Relaxed structures: Ag3Ga2AlSe6

In Ag3Ga2AlSe6, a fraction x of the Se atoms was replaced by S. Every composition used one cell of 24 atoms with 12 of these sites, and the atoms and the lattice relaxed.

Ag3Ga2AlSe6 (I-4), relaxed in PBEsol (VASP):
{"group": "I-4", "cell": {"a": 5.916, "c": 33.217}, "sites": [["Ag", "2b", 0, 0, 0.5], ["Ag", "2d", 0, 0.5, 0.75], ["Ag", "4e", 0, 0, 0.1659], ["Ag", "4f", 0, 0.5, 0.0832], ["Al", "4f", 0, 0.5, 0.5832], ["Ga", "2a", 0, 0, 0], ["Ga", "2c", 0, 0.5, 0.25], ["Ga", "4e", 0, 0, 0.3332], ["Se", "8g", 0.2221, 0.7498, 0.6245], ["Se", "8g", 0.2226, 0.7491, 0.9581], ["Se", "8g", 0.2256, 0.7493, 0.2918]]}

Ag6Ga4Al2Se9S3 (P1), relaxed in PBEsol (VASP):
24
Lattice="0 -5.8951 -0.0016 -5.7955 0 -0.0118 2.8654 -2.9521 -16.3199" pbc="T T T"
Se -1.352 -7.456 -15.037
Se 1.29 -4.491 -14.881
Al -0.046 -2.97 -13.591
Ag -2.706 -5.872 -13.511
Se 1.431 -7.504 -12.273
S -1.469 -4.139 -12.255
Ag -0.22 -5.894 -11.03
Ga -2.919 -2.961 -10.891
Se 1.533 -4.499 -9.596
Se -1.584 -7.434 -9.465
Ga -2.928 -5.908 -8.161
Ag 0.175 -2.934 -8.055
S -4.362 -7.113 -6.813
Se -1.471 -4.539 -6.796
Ag -3.115 -2.926 -5.532
Ga 0 -5.913 -5.45
Se -1.323 -1.556 -4.14
Se -4.485 -4.497 -4.003
Al -0.02 -2.973 -2.7
Ag -2.687 -5.873 -2.618
S -1.441 -4.144 -1.363
Se -4.344 -1.608 -1.388
Ag -0.196 -5.893 -0.12
Ga -2.889 -2.96 -0.008

Ag6Ga4Al2Se5S7 (P1), relaxed in PBEsol (VASP):
24
Lattice="0.0003 -5.8296 -0.0119 -5.6731 0.0002 -0.0033 2.8275 -2.948 -16.0759" pbc="T T T"
Se -1.342 -7.328 -14.694
Se 1.284 -4.384 -14.727
Al -0.034 -2.967 -13.316
Ag -2.923 -5.872 -13.186
S 1.388 -7.602 -12.017
S -1.433 -4.216 -12.035
Ag 0.128 -5.773 -10.848
Ga -2.831 -2.975 -10.696
Se -1.493 -7.295 -9.403
S 1.608 -4.394 -9.384
Ga -2.832 -5.808 -8.064
Ag 0.111 -2.994 -7.96
S -4.275 -7.039 -6.774
S -1.424 -4.556 -6.751
Ag -2.891 -2.907 -5.58
Ga -0.027 -5.822 -5.432
Se -4.388 -4.374 -4.032
Se -1.329 -1.471 -4.041
Al -0.022 -2.917 -2.649
Ag -2.849 -5.841 -2.514
S -1.439 -4.137 -1.357
S -4.275 -1.709 -1.353
Ag 0.01 -5.817 -0.212
Ga -2.856 -2.924 -0.007

Ag3Ga2AlSeS5 (P1), relaxed in PBEsol (VASP):
24
Lattice="-0.0001 -5.6881 -0.0134 -5.6879 -0.0001 -0.0077 2.8227 -2.8811 -15.8479" pbc="T T T"
S -1.3 -7.161 -14.57
S 1.134 -4.292 -14.544
Ag -2.803 -5.598 -13.326
Al -0.083 -2.88 -13.252
Se 1.388 -7.245 -11.928
S -1.447 -4.083 -11.902
Ag -0.083 -5.621 -10.498
Ga -2.84 -2.868 -10.543
S -1.599 -7.15 -9.236
S 1.62 -4.297 -9.232
Ga -2.857 -5.74 -7.939
Ag -0.019 -2.914 -7.93
S -1.426 -4.52 -6.629
S -4.28 -1.301 -6.641
Ag -2.757 -2.815 -5.37
Ga 0.003 -5.748 -5.326
S -1.218 -1.455 -3.962
Se -4.38 -4.292 -3.946
Ag -2.729 -5.781 -2.553
Al -0.021 -2.819 -2.607
S -1.427 -4.04 -1.313
S -4.297 -1.607 -1.311
Ga -2.886 -2.855 -0.011
Ag -0.057 -0.023 -0.001

Ag3Ga2AlS6 (I-4), relaxed in PBEsol (VASP):
{"group": "I-4", "cell": {"a": 5.645, "c": 31.391}, "sites": [["Ag", "2a", 0, 0, 0], ["Ag", "2c", 0, 0.5, 0.25], ["Ag", "4e", 0, 0, 0.3343], ["Ag", "4f", 0, 0.5, 0.5831], ["Al", "4f", 0, 0.5, 0.0832], ["Ga", "2b", 0, 0, 0.5], ["Ga", "2d", 0, 0.5, 0.75], ["Ga", "4e", 0, 0, 0.1667], ["S", "8g", 0.2146, 0.7497, 0.1244], ["S", "8g", 0.2152, 0.7488, 0.4581], ["S", "8g", 0.2188, 0.7492, 0.7919]]}
